Relaxed structures from a DFT study of these cases:
- HfI4 adsorbed on a full inhibitor layer of trimethoxy(propyl)silane (bound by Si(nPr)(OMe)3 + H* → SiC5H13O2* + CH4O; 2.8 per nm²) on amorphous SiO2 with 4.1 OH per nm²
- the reaction O-H* + HfI4 → O-HfI3* + HI at a full inhibitor layer of trimethoxy(propyl)silane (bound by Si(nPr)(OMe)3 + H* → SiC5H13O2* + CH4O; 2.8 per nm²) on amorphous SiO2 with 4.1 OH per nm²
- the reaction O-[C5H13O2Si]* + HfI4 → O-HfI3* + [C5H13O2Si]I at a full inhibitor layer of trimethoxy(propyl)silane (bound by Si(nPr)(OMe)3 + H* → SiC5H13O2* + CH4O; 2.8 per nm²) on amorphous SiO2 with 4.1 OH per nm²
- HfI4 adsorbed on a full inhibitor layer of trimethoxy(propyl)silane (bound by Si(nPr)(OMe)3 + H* → SiC5H13O2* + CH4O; 2.8 per nm²), less one molecule per cell, on amorphous SiO2 with 4.1 OH per nm²
- the reaction O-H* + HfI4 → O-HfI3* + HI at a full inhibitor layer of trimethoxy(propyl)silane (bound by Si(nPr)(OMe)3 + H* → SiC5H13O2* + CH4O; 2.8 per nm²), less one molecule per cell, on amorphous SiO2 with 4.1 OH per nm²
- the reaction O-[C5H13O2Si]* + HfI4 → O-HfI3* + [C5H13O2Si]I at a full inhibitor layer of trimethoxy(propyl)silane (bound by Si(nPr)(OMe)3 + H* → SiC5H13O2* + CH4O; 2.8 per nm²), less one molecule per cell, on amorphous SiO2 with 4.1 OH per nm²

They can include metastable forms and reference structures, such as a clean host or a free molecule. Learned potentials proposed many of the starting structures, and made any amorphous part.

A slab (C20H60O68Si33), relaxed in r2SCAN+rVV10 with the first 34 atoms held:
181
Lattice="12.0481 0 0 -0.1842 12.0409 0 0 0 30" pbc="T T F"
H 6.495 8.504 6
H 1.397 2.37 6.221
H 5.891 4.253 6.189
H 11.44 11.547 6.236
O 0.269 11.591 6.618
O 0.771 2.226 6.933
O 8.161 3.645 7.092
H 10.633 4.226 7.212
Si 6.606 3.958 7.436
Si 6.571 8.685 7.449
Si 0.771 0.764 7.654
O 7.192 10.182 7.744
H 2.94 4.14 7.884
Si 9.444 3.98 8.027
O 5.941 2.668 8.148
O 7.549 7.546 8.092
O 5.076 8.57 8.086
O 2.237 0.405 8.21
O 6.488 5.182 8.481
O 9.145 0.083 8.704
O 11.695 0.874 8.784
O 9.067 5.368 8.81
O 3.884 10.753 8.875
O 9.703 2.679 8.951
Si 7.654 6.183 8.968
Si 7.948 10.878 9.001
Si 3.326 0.06 9.346
Si 10.2 1.178 9.301
Si 4.285 9.267 9.312
O 8.806 9.659 9.647
O 2.968 8.441 9.835
O 6.863 11.426 10.101
O 5.329 9.28 10.562
O 2.308 11.819 10.685
Si 3.026 4.305 9.33
O 3.045 5.899 9.469
O 4.474 1.16 9.662
Si 5.368 2.509 9.665
O 4.386 3.738 9.994
O 1.803 3.621 10.148
O 7.31 6.463 10.519
Si 2.856 7.025 10.581
O 6.549 2.612 10.787
O 10.337 1.087 10.901
Si 9.195 9.469 11.215
O 1.409 6.782 11.276
O 11.736 3.269 11.54
O 10.664 10.047 11.471
O 4.127 7.047 11.603
Si 1.306 3.335 11.665
O 9.023 7.954 11.724
Si 7.109 11.466 11.717
O 9.051 3.16 11.831
Si 10.477 2.338 11.918
Si 4.98 8.407 11.924
Si 7.597 2.411 12.006
Si 7.676 7.078 11.966
Si 1.984 0.315 12.115
O 7.957 0.844 12.056
O 8.163 10.33 12.1
O 1.978 1.947 12.204
O 0.289 11.875 12.319
O 6.413 7.963 12.522
O 1.705 4.585 12.647
Si 1.163 6.129 12.748
Si 11.4 10.651 12.774
O 5.89 11.283 12.771
O 4.003 9.28 12.873
O 7.977 5.936 13.042
O 2.716 11.638 13.241
O 11.7 6.123 13.334
O 0.261 9.41 13.268
O 10.742 1.842 13.416
O 7.064 2.763 13.491
H 9.354 3.882 13.682
O 1.918 7.209 13.719
Si 3.331 10.307 13.932
O 10.352 11.285 13.852
Si 1.107 8.515 14.317
Si 5.922 11.297 14.418
Si 10.3 0.733 14.508
O 9.211 4.21 14.577
H 5.229 4.791 14.617
Si 8.526 5.684 14.558
H 4.452 3.197 14.758
O 6.237 0.764 14.938
O 8.768 1.094 14.89
Si 7.369 1.926 14.879
Si 11.278 6.51 14.887
O 9.693 6.779 14.888
O 2.255 9.515 14.854
O 4.476 10.796 14.945
H 4.387 7.724 15.04
O 7.015 10.287 15.042
H 3.512 4.662 15.087
H 1.788 1.653 15.226
C 4.499 4.206 15.183
O 0.026 7.88 15.331
O 7.36 5.737 15.654
O 11.22 0.88 15.802
H 9.855 9.844 15.794
O 11.759 5.334 15.869
H 6.966 6.605 15.887
H 2.822 0.461 16.056
C 4.672 7.794 16.091
C 2.285 1.408 16.171
O 7.158 2.853 16.159
O 6.075 8.009 16.201
H 3.008 2.193 16.397
Si 6.935 9.389 16.427
O 4.841 4.182 16.563
H 4.436 6.845 16.577
H 4.107 8.598 16.565
O 8.38 8.754 16.773
C 9.598 9.492 16.793
O 0.229 10.902 16.831
H 9.65 3.105 17.033
Si 0.009 0.424 17.125
H 2.296 5.656 17.071
H 10.39 8.83 17.139
O 1.351 1.344 17.244
H 5.039 1.102 17.326
Si 6.037 3.319 17.267
H 2.171 10.329 17.286
H 2.022 3.985 17.5
Si -0.034 5.239 17.489
H 9.524 10.349 17.473
H 9.305 4.756 17.56
H 0.899 9.124 17.595
H 5.319 10.872 17.551
C 1.15 10.186 17.65
H 6.973 11.378 17.717
C 9.788 3.817 17.847
C 1.773 5.013 17.789
C 6.322 10.494 17.781
C 5.38 1.802 18.097
O 11.183 3.989 18.112
H 5.803 6.051 18.098
O 11.423 6.659 18.066
H 9.976 0.637 18.309
H 7.564 6.1 18.288
O 6.711 4.217 18.437
C 11.023 0.675 18.639
H 6.218 1.304 18.601
H 3.435 2.587 18.61
C 6.647 5.617 18.637
H 9.304 3.444 18.749
H 1.104 10.505 18.695
H 5.227 8.108 18.819
H 3.322 0.114 18.932
H 11.188 1.706 18.97
C 4.255 2.057 19.103
H 3.37 5.144 19.225
C 2.285 5.295 19.206
H 9.974 7.567 19.188
C 6.354 9.927 19.206
C 10.797 6.86 19.321
H 4.241 9.475 19.343
H 7.309 9.419 19.382
H 2.118 6.35 19.451
C 5.202 8.971 19.486
H 10.946 10.714 19.463
C 3.715 0.77 19.713
H 6.522 5.806 19.706
H 10.394 5.926 19.725
C 11.028 11.749 19.813
H 4.615 2.722 19.895
H 6.311 10.755 19.921
H 1.738 3.357 20.009
H 11.509 7.276 20.04
H 4.502 0.227 20.245
H -0.008 11.856 20.219
C 1.632 4.414 20.265
H 0.561 4.614 20.348
H 2.904 0.966 20.419
H 5.233 8.598 20.511
H 8.992 11.861 20.536
C 10.008 11.989 20.918
H 2.082 4.574 21.247
H 10.272 0.967 21.305
H 10.144 11.298 21.752

A slab (C20H60O68Si33), relaxed in r2SCAN+rVV10 with the first 34 atoms held:
181
Lattice="12.0481 0 0 -0.1842 12.0409 0 0 0 30" pbc="T T F"
H 6.495 8.504 6
H 1.397 2.37 6.221
H 5.891 4.253 6.189
H 11.44 11.547 6.235
O 0.269 11.591 6.618
O 0.771 2.226 6.933
O 8.161 3.645 7.092
H 10.633 4.226 7.212
Si 6.606 3.958 7.436
Si 6.571 8.685 7.449
Si 0.771 0.764 7.654
O 7.192 10.182 7.744
H 2.94 4.14 7.884
Si 9.444 3.98 8.027
O 5.941 2.668 8.148
O 7.549 7.546 8.092
O 5.076 8.57 8.086
O 2.237 0.405 8.21
O 6.488 5.182 8.481
O 9.145 0.083 8.704
O 11.695 0.874 8.784
O 9.067 5.368 8.81
O 3.884 10.753 8.875
O 9.703 2.679 8.951
Si 7.654 6.183 8.968
Si 7.948 10.878 9.001
Si 3.326 0.06 9.346
Si 10.2 1.178 9.301
Si 4.285 9.267 9.312
O 8.806 9.659 9.647
O 2.968 8.441 9.835
O 6.863 11.426 10.101
O 5.329 9.28 10.562
O 2.308 11.819 10.685
Si 3.03 4.305 9.329
O 3.066 5.899 9.467
O 4.477 1.157 9.663
Si 5.369 2.507 9.662
O 4.386 3.732 9.998
O 1.803 3.627 10.146
O 7.309 6.467 10.516
Si 2.867 7.024 10.579
O 6.564 2.619 10.768
O 10.345 1.086 10.903
Si 9.201 9.472 11.212
O 1.418 6.765 11.264
O 10.675 10.043 11.457
O 11.752 3.262 11.56
O 4.129 7.055 11.611
Si 1.323 3.33 11.666
O 9.027 7.957 11.724
Si 7.111 11.468 11.72
O 9.068 3.16 11.829
Si 10.49 2.332 11.926
Si 4.982 8.417 11.934
Si 7.606 2.422 11.99
Si 7.676 7.084 11.962
Si 1.996 0.309 12.121
O 7.952 0.853 12.053
O 8.173 10.338 12.098
O 1.995 1.942 12.198
O 0.3 11.87 12.333
O 6.42 7.973 12.519
O 1.738 4.577 12.648
Si 1.188 6.119 12.74
Si 11.4 10.648 12.767
O 5.903 11.279 12.787
O 4.015 9.283 12.897
O 7.973 5.935 13.032
O 2.74 11.637 13.233
O 11.728 6.084 13.335
O 0.245 9.402 13.279
O 10.744 1.834 13.429
O 7.062 2.803 13.463
H 9.349 3.873 13.673
O 1.931 7.214 13.701
O 10.327 11.28 13.822
Si 3.337 10.316 13.954
Si 1.115 8.514 14.312
Si 5.911 11.339 14.435
Si 10.261 0.714 14.498
Si 8.535 5.684 14.541
H 4.581 3.439 14.635
O 9.22 4.21 14.567
H 5.186 5.105 14.637
O 6.19 0.827 14.897
O 8.734 1.112 14.863
H 2.858 1.956 14.856
Si 7.347 1.963 14.85
Si 11.293 6.49 14.875
O 9.713 6.772 14.85
O 2.255 9.514 14.858
O 4.481 10.805 14.967
C 4.515 4.406 15.142
H 3.487 4.767 15.065
O 7.024 10.398 15.125
H 4.107 7.636 15.24
H 1.254 2.594 15.276
O 0.052 7.847 15.325
H 9.849 9.434 15.444
C 2.108 2.014 15.646
O 7.384 5.75 15.652
O 11.126 0.803 15.842
H 6.939 6.61 15.806
O 11.755 5.323 15.887
O 1.738 0.686 15.99
O 5.992 8.028 15.971
O 7.137 2.898 16.127
C 4.605 7.78 16.2
Si 6.887 9.342 16.385
H 2.547 2.53 16.505
O 4.851 4.308 16.52
C 9.565 9.388 16.493
O 8.336 8.676 16.642
Si 0.343 0.277 16.732
H 4.131 8.613 16.723
O 0.118 10.686 16.731
H 4.503 6.864 16.786
H 9.491 10.407 16.883
H 4.742 1.252 17.028
H 10.331 8.848 17.042
H 9.886 2.854 17.076
Si 5.973 3.337 17.202
H 9.299 4.499 17.345
H 2.187 4.618 17.497
Si 11.891 5.352 17.522
H 1.947 10.021 17.472
H 2.009 6.352 17.58
H 0.582 8.88 17.564
C 0.874 9.925 17.669
H 5.465 10.88 17.737
C 9.846 3.669 17.799
C 5.221 1.778 17.864
C 6.261 10.156 17.937
C 1.623 5.412 18.001
O 11.089 6.712 17.96
H 6.051 1.131 18.174
O 11.178 4.045 18.174
H 7.766 5.834 18.237
H 6.017 6.094 18.17
H 7.811 11.658 18.167
C 0.172 0.973 18.431
H 0.267 2.063 18.367
H 10.058 0.94 18.511
O 6.613 4.125 18.468
H 3.138 0.108 18.607
H 5.809 9.368 18.554
H 3.414 2.602 18.723
H 9.309 3.349 18.692
C 6.808 5.517 18.653
H 0.669 10.249 18.695
C 7.413 10.803 18.727
H 8.236 10.087 18.8
H 9.483 7.508 18.94
H 1.011 0.635 19.044
C 4.229 1.929 19.018
C 10.901 0.631 19.136
C 10.392 6.948 19.171
H 10.622 11.584 19.248
H 4.011 4.928 19.333
C 3.641 0.59 19.45
C 1.899 5.375 19.508
H 3.653 6.646 19.492
H 6.79 5.719 19.726
H 10.117 6.012 19.667
C 3.362 5.648 19.835
H 4.238 11.95 19.792
H 4.724 2.412 19.868
H 1.605 4.396 19.903
H 11.01 7.541 19.852
H 1.267 6.109 20.022
H 6.505 0.026 20.131
C 7.039 11.246 20.136
H 2.92 0.707 20.262
H 10.911 2.385 20.397
C 10.803 1.303 20.5
H 6.596 10.419 20.697
H 7.921 11.585 20.682
H 3.556 5.59 20.908
H 9.847 1.101 20.989
H 11.601 0.954 21.162

A slab (C15H47HfI3O66Si32), relaxed in r2SCAN+rVV10 with the first 34 atoms held:
164
Lattice="12.0481 0 0 -0.1842 12.0409 0 0 0 32.5" pbc="T T F"
H 6.495 8.504 6
H 1.397 2.37 6.221
H 5.891 4.253 6.189
H 11.44 11.547 6.236
O 0.269 11.591 6.618
O 0.771 2.226 6.933
O 8.161 3.645 7.092
H 10.633 4.226 7.212
Si 6.606 3.958 7.436
Si 6.571 8.685 7.449
Si 0.771 0.764 7.654
O 7.192 10.182 7.744
H 2.94 4.14 7.884
Si 9.444 3.98 8.027
O 5.941 2.668 8.148
O 7.549 7.546 8.092
O 5.076 8.57 8.086
O 2.237 0.405 8.21
O 6.488 5.182 8.481
O 9.145 0.083 8.704
O 11.695 0.874 8.784
O 9.067 5.368 8.81
O 3.884 10.753 8.875
O 9.703 2.679 8.951
Si 7.654 6.183 8.968
Si 7.948 10.878 9.001
Si 3.326 0.06 9.347
Si 10.2 1.178 9.301
Si 4.285 9.267 9.312
O 8.806 9.659 9.647
O 2.968 8.441 9.835
O 6.863 11.426 10.101
O 5.329 9.28 10.562
O 2.308 11.819 10.685
Si 3.019 4.304 9.33
O 3.029 5.897 9.479
O 4.475 1.161 9.663
Si 5.363 2.513 9.661
O 4.381 3.74 9.994
O 1.795 3.608 10.135
O 7.317 6.453 10.528
Si 2.844 7.029 10.587
O 6.561 2.632 10.762
O 10.346 1.086 10.902
Si 9.208 9.472 11.211
O 1.394 6.792 11.281
O 10.691 10.019 11.458
O 11.743 3.261 11.556
O 4.118 7.055 11.604
Si 1.313 3.329 11.658
O 9.021 7.959 11.728
Si 7.122 11.474 11.717
O 9.072 3.17 11.833
Si 10.489 2.327 11.929
Si 4.969 8.414 11.926
O 7.975 0.859 12.015
Si 7.611 2.421 11.972
Si 7.662 7.102 11.964
Si 1.999 0.314 12.122
O 8.184 10.343 12.096
O 1.987 1.945 12.196
O 0.305 11.863 12.321
O 6.41 7.988 12.516
O 1.707 4.589 12.624
Si 1.171 6.129 12.756
Si 11.421 10.633 12.763
O 5.923 11.318 12.796
O 4.009 9.299 12.873
O 7.943 5.993 13.092
O 0.268 9.398 13.293
O 2.731 11.648 13.253
O 10.742 1.82 13.429
O 11.726 6.098 13.396
O 7.08 2.779 13.453
H 9.271 3.888 13.649
O 1.939 7.216 13.705
O 10.347 11.261 13.813
Si 3.352 10.319 13.946
Si 1.143 8.513 14.329
Si 5.936 11.358 14.445
Si 10.264 0.686 14.487
O 9.243 4.256 14.543
Si 8.585 5.729 14.548
I 4.405 4.846 14.694
O 8.718 1.041 14.8
Si 7.368 1.931 14.831
H 0.84 2.42 14.799
Si 11.318 6.51 14.945
O 9.725 6.817 14.908
O 2.289 9.51 14.864
O 4.508 10.8 14.949
O 6.186 0.839 14.956
O 7.079 10.425 15.097
H 2.442 1.803 15.308
O 0.088 7.866 15.366
H 4.25 7.81 15.506
H 10.014 9.514 15.464
C 1.607 2.458 15.579
H 1.976 3.48 15.646
O 7.431 5.798 15.738
O 11.055 0.782 15.86
H 7.055 6.713 15.93
O 11.721 5.337 15.963
O 7.285 2.936 16.087
O 6.178 8.119 16.186
C 4.763 8.058 16.433
Si 7.052 9.497 16.463
C 9.759 9.55 16.521
O 8.518 8.888 16.745
O 0.833 11.447 16.676
O 1.065 2.1 16.847
Hf 6.078 4.262 16.752
H 4.391 9.01 16.808
H 9.716 10.596 16.838
H 2.904 11.444 16.786
H 9.906 3.055 16.945
Si 0.159 0.761 17.014
H 10.527 9.026 17.087
H 4.567 7.282 17.175
H 2.114 6.041 17.306
C 2.036 11.18 17.394
H 9.233 4.587 17.539
Si 11.889 5.371 17.608
H 2.072 10.114 17.63
H 7.638 0.287 17.686
H 5.427 10.922 17.675
C 9.832 3.711 17.814
H 2.021 4.365 17.811
C 6.39 10.453 17.905
I 4.436 2.501 18.039
C 1.635 5.367 18.029
O 11.112 6.756 18.011
O 11.127 4.09 18.264
H 2.094 11.75 18.327
C 7.362 11.525 18.428
H 8.362 11.094 18.545
H 10.391 0.976 18.588
H 9.319 3.191 18.626
C 11.456 0.743 18.711
H 6.193 9.723 18.702
H 11.039 10.638 18.92
I 6.59 5.775 19.007
H 9.629 7.703 19.047
C 10.483 7.053 19.248
H 11.868 1.587 19.276
C 2.018 5.768 19.458
H 3.109 5.809 19.537
C 11.409 11.482 19.512
H 6.083 0.461 19.692
H 10.121 6.146 19.741
H 1.658 6.782 19.666
H 0.416 11.27 19.7
C 7.097 0.064 19.762
H 11.18 7.568 19.915
H 7.748 0.88 20.086
H 1.841 3.79 20.309
H 0.388 4.763 20.497
C 1.48 4.802 20.507
H 6.922 11.337 20.539
H 9.599 11.702 20.686
C 10.667 11.539 20.841
H 10.786 10.612 21.407
H 11.223 0.319 21.459
H 1.801 5.086 21.51

A molecule (C5H13IO2Si), relaxed in r2SCAN+rVV10:
22
C5H13IO2Si
Si 0.664 -0.123 -0.663
C -0.74 -0.429 2.394
C -1.181 -1.266 1.201
C -0.041 -1.591 0.223
H -1.568 -0.265 3.084
H 0.063 -0.926 2.943
H -0.363 0.546 2.08
H -1.611 -2.207 1.557
H -1.983 -0.747 0.668
H 0.78 -2.097 0.741
H -0.386 -2.292 -0.544
C 2.289 1.934 -0.043
O 1.621 0.732 0.325
H 1.578 2.679 -0.406
H 3.032 1.737 -0.82
H 2.791 2.316 0.845
C -1.427 0.563 -2.241
O -0.477 0.889 -1.238
H -2.107 1.408 -2.342
H -0.932 0.383 -3.198
H -2.006 -0.325 -1.969
I 2.004 -0.919 -2.597

A slab (C15H48HfI4O66Si32), relaxed in r2SCAN+rVV10 with the first 34 atoms held:
166
Lattice="12.0481 0 0 -0.1842 12.0409 0 0 0 30" pbc="T T F"
H 6.495 8.504 6
H 1.397 2.37 6.221
H 5.891 4.253 6.189
H 11.44 11.547 6.235
O 0.269 11.591 6.618
O 0.771 2.226 6.933
O 8.161 3.645 7.092
H 10.633 4.226 7.212
Si 6.606 3.958 7.436
Si 6.571 8.685 7.449
Si 0.771 0.764 7.654
O 7.192 10.182 7.744
H 2.94 4.14 7.884
Si 9.444 3.98 8.027
O 5.941 2.668 8.148
O 7.549 7.546 8.092
O 5.076 8.57 8.086
O 2.237 0.405 8.21
O 6.488 5.182 8.481
O 9.145 0.083 8.704
O 11.695 0.874 8.784
O 9.067 5.368 8.81
O 3.884 10.753 8.875
O 9.703 2.679 8.951
Si 7.654 6.183 8.968
Si 7.948 10.878 9.001
Si 3.326 0.06 9.346
Si 10.2 1.178 9.301
Si 4.285 9.267 9.312
O 8.806 9.659 9.647
O 2.968 8.441 9.835
O 6.863 11.426 10.101
O 5.329 9.28 10.562
O 2.308 11.819 10.685
Si 3.008 4.31 9.333
O 2.978 5.899 9.514
O 4.473 1.167 9.663
Si 5.358 2.521 9.659
O 4.38 3.753 9.986
O 1.792 3.593 10.13
O 7.325 6.435 10.54
Si 2.817 7.043 10.616
O 6.565 2.65 10.756
O 10.352 1.088 10.899
Si 9.189 9.456 11.219
O 1.382 6.828 11.354
O 10.685 9.974 11.452
O 11.752 3.279 11.568
O 4.1 7.067 11.623
Si 1.324 3.338 11.661
Si 7.123 11.487 11.706
O 9.095 3.18 11.816
O 8.989 7.948 11.754
Si 10.507 2.328 11.924
Si 7.635 2.438 11.945
Si 4.956 8.426 11.927
O 7.982 0.871 12.001
Si 7.638 7.076 11.995
Si 1.983 0.328 12.112
O 8.181 10.356 12.096
O 1.989 1.955 12.198
O 0.277 11.888 12.249
O 6.389 7.983 12.522
O 1.738 4.6 12.616
Si 11.463 10.615 12.712
O 5.888 11.361 12.743
Si 1.188 6.125 12.823
O 4.003 9.332 12.862
O 7.873 5.975 13.152
O 0.413 9.43 13.174
O 2.683 11.65 13.251
O 10.761 1.803 13.417
O 7.13 2.788 13.444
O 11.767 6.043 13.526
H 9.385 3.931 13.669
O 1.948 7.203 13.788
O 10.417 11.208 13.813
Si 3.339 10.347 13.942
Si 1.167 8.553 14.309
Si 5.917 11.364 14.389
Si 10.327 0.642 14.463
O 9.293 4.266 14.571
Si 8.572 5.716 14.595
Si 7.425 1.86 14.745
O 8.762 0.96 14.757
H 1.573 3.63 14.811
O 9.678 6.868 14.841
O 6.211 0.838 14.924
H 5.007 8.019 14.867
O 2.322 9.511 14.884
O 7.078 10.4 14.935
O 4.492 10.863 14.926
Si 11.267 6.631 14.994
I 4.562 4.44 15.179
O -0.006 8.042 15.29
H 0.029 3.363 15.65
C 1.112 3.222 15.707
O 1.462 1.844 15.801
O 11.099 0.76 15.85
O 7.545 5.739 15.898
C 5.181 8.07 15.941
H 10.653 10.095 16.045
O 7.485 2.821 16.081
H 7.224 6.687 16.091
O 11.607 5.683 16.246
O 6.595 8.12 16.199
Si 7.359 9.587 16.339
H 4.777 7.177 16.409
H 4.682 8.943 16.359
O 8.893 9.127 16.489
H 8.326 2.755 16.597
H 1.491 3.765 16.576
H 2.194 6.761 16.572
Si 0.473 0.876 16.659
O 0.989 11.441 16.66
C 9.968 9.979 16.88
H 3.09 0.155 17.031
H 2.725 10.432 17.066
H 9.609 10.963 17.19
Hf 6.353 4.267 17.297
C 2.254 11.372 17.334
H 7.07 11.675 17.535
C 1.916 6.696 17.631
Si 0.159 6.097 17.734
H 10.509 9.514 17.704
C 6.759 10.64 17.74
H 5.661 10.683 17.729
H 2.572 5.917 18.043
H 1.499 8.787 17.964
H 9.283 6.973 18.067
H 3.203 8.368 18.071
H 11.705 2.448 18.328
C 2.195 8.03 18.336
C 0.12 1.457 18.374
O 11.317 7.296 18.386
H 2.113 11.401 18.42
I 4.844 2.35 18.523
O 0.019 4.718 18.593
H 10.293 0.455 18.729
I 8.737 3.651 18.758
H 1.083 1.605 18.882
C 9.986 7.177 18.878
I 5.776 6.299 19.026
C 7.255 10.228 19.131
H 8.35 10.219 19.137
H 11.509 11.516 19.121
C 11.29 0.493 19.183
H 9.714 8.125 19.344
H 6.944 9.2 19.343
H 9.91 6.379 19.62
C 0.496 4.627 19.93
C 2.095 7.949 19.853
H 7.261 0.148 20.038
H 1.589 4.689 19.962
H 2.772 7.187 20.248
H 1.079 7.701 20.167
C 6.752 11.162 20.224
H 0.189 3.661 20.329
H 2.361 8.902 20.316
H 5.66 11.167 20.261
C 11.151 0.894 20.645
H 0.078 5.417 20.56
H 10.685 1.879 20.736
H 0.08 0.938 21.133
H 10.531 0.184 21.197
H 7.122 10.862 21.206

A slab (C15H48HfI4O66Si32), relaxed in r2SCAN+rVV10 with the first 34 atoms held:
166
Lattice="12.0481 0 0 -0.1842 12.0409 0 0 0 30" pbc="T T F"
H 6.495 8.504 6
H 1.397 2.37 6.221
H 5.891 4.253 6.189
H 11.44 11.547 6.236
O 0.269 11.591 6.618
O 0.771 2.226 6.933
O 8.161 3.645 7.092
H 10.633 4.226 7.212
Si 6.606 3.958 7.436
Si 6.571 8.685 7.449
Si 0.771 0.764 7.654
O 7.192 10.182 7.744
H 2.94 4.14 7.884
Si 9.444 3.98 8.027
O 5.941 2.668 8.148
O 7.549 7.546 8.092
O 5.076 8.57 8.086
O 2.237 0.405 8.21
O 6.488 5.182 8.481
O 9.145 0.083 8.704
O 11.695 0.874 8.784
O 9.067 5.368 8.81
O 3.884 10.753 8.875
O 9.703 2.679 8.951
Si 7.654 6.183 8.968
Si 7.948 10.878 9.001
Si 3.326 0.06 9.346
Si 10.2 1.178 9.301
Si 4.285 9.267 9.312
O 8.806 9.659 9.647
O 2.968 8.441 9.835
O 6.863 11.426 10.101
O 5.329 9.28 10.562
O 2.308 11.819 10.685
Si 3.029 4.298 9.333
O 3.029 5.891 9.496
O 4.477 1.16 9.663
Si 5.377 2.507 9.672
O 4.393 3.737 9.996
O 1.806 3.598 10.139
O 7.275 6.47 10.505
Si 2.846 7.032 10.593
O 6.557 2.607 10.803
O 10.348 1.078 10.9
Si 9.178 9.449 11.217
O 1.397 6.809 11.294
O 11.739 3.265 11.549
O 10.663 9.984 11.468
O 4.109 7.064 11.622
Si 1.308 3.324 11.657
O 8.994 7.932 11.724
Si 7.107 11.466 11.718
Si 10.502 2.307 11.938
O 9.077 3.138 11.86
Si 4.964 8.427 11.934
O 7.988 0.831 12.043
Si 7.613 2.393 12.02
Si 7.631 7.078 11.953
Si 1.97 0.308 12.111
O 8.149 10.317 12.1
O 1.964 1.937 12.207
O 0.275 11.848 12.26
O 6.397 7.982 12.522
O 1.714 4.589 12.621
Si 11.426 10.608 12.742
Si 1.167 6.126 12.753
O 5.878 11.34 12.77
O 4.001 9.304 12.891
O 7.875 5.901 13.009
O 0.32 9.387 13.232
O 2.665 11.626 13.255
O 10.808 1.791 13.426
O 11.712 6.088 13.365
O 7.115 2.729 13.521
H 9.337 3.891 13.553
O 1.924 7.181 13.751
O 10.395 11.226 13.837
Si 3.319 10.323 13.955
Si 1.125 8.509 14.322
O 9.334 4.26 14.447
Si 5.913 11.316 14.422
Si 10.373 0.664 14.511
H 3.895 3.582 14.519
Si 8.533 5.671 14.473
O 9.616 6.867 14.726
O 8.848 1.032 14.885
Si 7.46 1.892 14.908
Si 11.188 6.573 14.853
O 2.274 9.491 14.885
O 4.451 10.861 14.949
O 6.329 0.741 15.014
O 6.952 10.224 14.979
H 3.385 1.986 15.08
H 1.611 4.401 15.104
H 4.215 7.211 15.069
O 0.01 7.88 15.312
H 9.742 9.349 15.319
C 3.835 2.931 15.397
H 4.848 2.729 15.741
O 7.441 5.567 15.655
O 11.311 0.764 15.812
H 1.122 2.871 15.756
O 6.019 7.832 15.845
H 6.95 6.396 15.86
C 1.581 3.827 16.039
O 11.423 5.466 15.99
C 4.655 7.487 16.031
H 7.309 3.796 16.1
O 7.35 2.829 16.2
Si 6.805 9.215 16.276
C 9.445 9.41 16.364
C 3.014 3.576 16.503
H 4.084 8.316 16.456
O 8.274 8.641 16.592
H 9.293 10.461 16.624
H 4.602 6.633 16.709
O 0.091 10.539 16.725
O 1.674 0.779 16.762
H 3.489 4.517 16.793
H 10.185 2.819 16.917
Si 0.197 0.114 16.991
Si 0.342 4.734 17.042
H 2.351 6.729 17.014
H 10.23 9.003 16.991
H 3.692 0.839 17.116
H 2.808 11.26 17.161
C 2.823 0.263 17.434
H 3.008 2.954 17.397
H 1.628 9.344 17.405
H 9.435 4.343 17.492
H 4.958 10.177 17.602
C 0.628 9.66 17.71
C 6.046 10.102 17.719
H 6.409 11.138 17.673
C 10.067 3.498 17.759
H -0.01 8.779 17.799
C 2.168 6.519 18.069
H 9.458 0.145 18.176
O 11.385 3.998 18.152
O 0.933 5.791 18.19
H 2.718 0.352 18.52
H 2.976 5.925 18.497
H 9.655 2.977 18.619
H 2.059 7.446 18.625
H 6.279 7.379 18.56
C 11.542 0.457 18.668
H 0.695 10.131 18.696
H 11.486 1.538 18.822
H 10.084 10.753 18.776
C 9.997 11.834 18.924
H 4.753 8.07 19.147
C 6.396 9.487 19.084
I 9.827 6.859 19.167
H 7.483 9.46 19.202
C 5.84 8.082 19.274
H 0.212 0.123 19.428
H 6.014 10.139 19.875
Hf 11.865 5.165 20.092
C 9.637 0.062 20.32
I 1.947 3.333 20.28
H 6.059 7.703 20.273
H 9.496 1.13 20.491
H 8.494 11.605 20.473
H 10.145 11.739 21.083
I 1.042 7.106 21.553
I 10.265 3.824 21.809
